Relaxed surfaces of NaOH (Cmcm)

Miller indices refer to the conventional cell with roughly a = 3.4 Å, b = 11.1 Å, c = 3.4 Å. A slab's termination, or an adsorbate's site, needn't be the most stable one. Unless it was free, the lattice is the bulk crystal's, which may come from another functional.

A (010) slab (6 H, 6 Na and 6 O atoms), relaxed in r2SCAN+rVV10:
18
Lattice="3.3568 0 0 0 3.3684 0 0 0 30.1791" pbc="T T F"
H 0.839 0 7.416
O 0.839 0 8.377
Na 2.518 1.684 8.691
Na 0.839 0 10.652
O 2.518 1.684 10.969
H 2.518 1.684 11.931
H 0.839 1.684 12.83
O 0.839 1.684 13.792
Na 2.518 0 14.11
Na 0.839 1.684 16.069
O 2.518 0 16.387
H 2.518 0 17.349
H 0.839 0 18.248
O 0.839 0 19.21
Na 2.518 1.684 19.527
Na 0.839 0 21.488
O 2.518 1.684 21.802
H 2.518 1.684 22.763
